Relaxed structures: Fm-3m Al(110) on P6/mmm YbSi2(10-11)

4 cells of Al(110) on 2 of YbSi2(10-11), with [001] along [1-210]; the film is strained by +0.5% and −3.4% in the plane and +1.4% along its normal. The learned potential PET-MAD placed the film on the substrate, for up to three pairs of terminations. DFT then relaxed up to 6 Å on each side of the interface, with the rest of the substrate held and the rest of the film rigid, and the same atoms of each slab alone.

The interface (Al36Si20Yb10), relaxed in r2SCAN+rVV10:
66
Lattice="3.9961 0 0 0 10.8703 0 0 0 38.4" pbc="T T F"
Si 1.997 4.422 6.606
Si 3.995 9.857 6.606
Yb 3.994 2.106 7.21
Yb 1.996 7.541 7.21
Si 0.001 5.156 7.58
Si 1.999 10.591 7.58
Si 1.997 1.137 9.425
Si 3.995 6.573 9.425
Yb 1.998 4.264 9.881
Yb 0 9.699 9.881
Si 0.001 1.916 10.3
Si 1.999 7.351 10.3
Si 0 3.378 12.114
Si 1.998 8.814 12.114
Yb 1.998 1.028 12.559
Yb 0 6.463 12.559
Si 1.998 4.113 13.004
Si 0 9.548 13.004
Si 0 0.285 14.653
Si 1.998 5.713 14.701
Yb 0 3.32 15.108
Yb 1.998 8.714 15.198
Si 1.998 0.89 15.618
Si 0 6.323 15.767
Si 1.998 2.59 17.17
Si 0 7.955 17.44
Yb 0 0.126 17.619
Yb 1.998 5.608 17.958
Si 0 3.059 18.298
Si 1.998 8.826 18.663
Al 0.001 7.118 20.085
Al 0.002 1.636 20.408
Al 0.002 4.424 20.357
Al 0.002 9.83 20.383
Al 2 5.763 21.576
Al 2 8.43 21.634
Al 2 3.03 21.715
Al 2 0.298 21.786
Al 0.002 7.072 23.09
Al 0.002 1.657 23.199
Al 0.002 4.395 23.154
Al 0.002 9.78 23.179
Al 2 8.424 24.544
Al 2 0.275 24.602
Al 2 3.005 24.573
Al 2 5.731 24.569
Al 0.001 1.643 26.047
Al 0.001 4.361 26.047
Al 0.001 7.078 26.047
Al 0.001 9.796 26.047
Al 1.998 0.281 27.501
Al 1.998 2.999 27.501
Al 1.998 5.716 27.501
Al 1.998 8.434 27.501
Al 0.003 1.638 28.887
Al 0.003 4.356 28.887
Al 0.003 7.073 28.887
Al 0.003 9.791 28.887
Al 2.001 0.273 30.363
Al 2.001 2.991 30.363
Al 2.001 5.709 30.363
Al 2.001 8.426 30.363
Al 0.004 1.629 31.713
Al 0.004 4.347 31.713
Al 0.004 7.065 31.713
Al 0.004 9.782 31.713

The strained slab of Fm-3m Al(110) alone (Al36), relaxed in r2SCAN+rVV10:
36
Lattice="3.9961 0 0 0 10.8703 0 0 0 25.6" pbc="T T F"
Al 0.006 1.574 7.161
Al 0.006 4.292 7.161
Al 0.006 7.009 7.161
Al 0.006 9.727 7.161
Al 2.004 0.216 8.474
Al 2.004 2.933 8.474
Al 2.004 5.651 8.474
Al 2.004 8.368 8.474
Al 0.006 1.576 9.937
Al 0.006 4.293 9.937
Al 0.006 7.011 9.937
Al 0.006 9.729 9.937
Al 2.004 0.218 11.324
Al 2.004 2.936 11.324
Al 2.004 5.653 11.324
Al 2.004 8.371 11.324
Al 0.006 1.579 12.795
Al 0.006 4.297 12.795
Al 0.006 7.014 12.795
Al 0.006 9.732 12.795
Al 2.003 0.217 14.249
Al 2.003 2.935 14.249
Al 2.003 5.652 14.249
Al 2.003 8.37 14.249
Al 0.007 1.574 15.635
Al 0.007 4.291 15.635
Al 0.007 7.009 15.635
Al 0.007 9.727 15.635
Al 2.006 0.209 17.111
Al 2.006 2.927 17.111
Al 2.006 5.644 17.111
Al 2.006 8.362 17.111
Al 0.009 1.565 18.461
Al 0.009 4.283 18.461
Al 0.009 7 18.461
Al 0.009 9.718 18.461
